Relaxed crystal structures

SbTe2 (P21/c), relaxed in r2SCAN+rVV10:
{"group": "P2_1/a", "cell": {"a": 17.98, "b": 4.338, "c": 13.202, "beta": 127.5}, "sites": [["Sb", "4e", 0.1215, 0.0904, 0.4158], ["Sb", "4e", 0.1925, 0.0571, 0.0761], ["Te", "4e", 0.1582, 0.0434, 0.8375], ["Te", "4e", 0.2974, 0.0597, 0.6592], ["Te", "4e", 0.4069, 0.0639, 0.4442], ["Te", "4e", 0.4644, 0.0397, 0.0677]]}

BiTe2 (C2/m), relaxed in r2SCAN+rVV10:
{"group": "C2/m", "cell": {"a": 18.362, "b": 4.422, "c": 13.19, "beta": 128.13}, "sites": [["Bi", "4i", 0.1164, 0, 0.4045], ["Bi", "4i", 0.1969, 0, 0.0854], ["Te", "4i", 0.1543, 0, 0.8325], ["Te", "4i", 0.2954, 0, 0.6616], ["Te", "4i", 0.4082, 0, 0.4494], ["Te", "4i", 0.4624, 0, 0.0646]]}

AsTe2 (P21/c), relaxed in r2SCAN+rVV10:
{"group": "P2_1/a", "cell": {"a": 16.99, "b": 4.347, "c": 13.109, "beta": 129.23}, "sites": [["As", "4e", 0.1292, 0.2882, 0.4274], ["As", "4e", 0.1964, 0.25, 0.0691], ["Te", "4e", 0.1497, 0.1392, 0.8403], ["Te", "4e", 0.3041, 0.1836, 0.66], ["Te", "4e", 0.412, 0.1708, 0.4516], ["Te", "4e", 0.4625, 0.1422, 0.0585]]}

AsTe2 (P21/c), relaxed in r2SCAN+D4:
{"group": "P2_1/a", "cell": {"a": 16.988, "b": 4.385, "c": 13.164, "beta": 129.07}, "sites": [["As", "4e", 0.1298, 0.2922, 0.4287], ["As", "4e", 0.1955, 0.2545, 0.0674], ["Te", "4e", 0.1503, 0.1362, 0.8415], ["Te", "4e", 0.3038, 0.1825, 0.6588], ["Te", "4e", 0.4122, 0.1694, 0.4517], ["Te", "4e", 0.4627, 0.1411, 0.0584]]}

AsPo2 (P21/c), relaxed in r2SCAN+rVV10:
{"group": "P2_1/a", "cell": {"a": 17.561, "b": 4.402, "c": 13.444, "beta": 130.36}, "sites": [["As", "4e", 0.1278, 0.2994, 0.4199], ["As", "4e", 0.2022, 0.259, 0.0754], ["Po", "4e", 0.1433, 0.1637, 0.8349], ["Po", "4e", 0.3042, 0.207, 0.6653], ["Po", "4e", 0.4118, 0.1975, 0.4555], ["Po", "4e", 0.4602, 0.1638, 0.0575]]}

AsTe2 (P21/c), relaxed in r2SCAN+rVV10:
{"group": "P2_1/a", "cell": {"a": 17.319, "b": 4.267, "c": 5.847, "beta": 120.62}, "sites": [["As", "4e", 0.179, 0.2035, 0.1109], ["Te", "4e", 0.1787, 0.0934, 0.6598], ["Te", "4e", 0.4584, 0.107, 0.136]]}

AsTe2 (P-3m1), relaxed in r2SCAN+rVV10:
{"group": "P-3m1", "cell": {"a": 4.079, "c": 36.199}, "sites": [["As", "2c", 0, 0, 0.1782], ["As", "2d", "1/3", "2/3", 0.7207], ["As", "2d", "1/3", "2/3", 0.5506], ["Te", "1a", 0, 0, 0], ["Te", "2d", "1/3", "2/3", 0.0521], ["Te", "2d", "1/3", "2/3", 0.8655], ["Te", "2d", "1/3", "2/3", 0.2287], ["Te", "2c", 0, 0, 0.3229], ["Te", "2d", "1/3", "2/3", 0.4058], ["Te", "1b", 0, 0, 0.5]]}

AsTe2 (C2), relaxed in r2SCAN+rVV10:
{"group": "C2", "cell": {"a": 7.066, "b": 4.09, "c": 36.114, "beta": 89.97}, "sites": [["As", "4c", -0.0014, 0.0327, 0.1781], ["As", "4c", 0.6669, 0.034, 0.2795], ["As", "4c", 0.6656, 0.0401, 0.4492], ["Te", "2a", 0, 0.0135, 0], ["Te", "4c", 0.3332, 0.0038, 0.0521], ["Te", "4c", 0.666, 0.0109, 0.1343], ["Te", "4c", 0.333, 0.0104, 0.2288], ["Te", "4c", 0.0001, 0.0125, 0.3232], ["Te", "4c", 0.3329, 0.0155, 0.4055], ["Te", "2b", 0, 0.0138, 0.5]]}
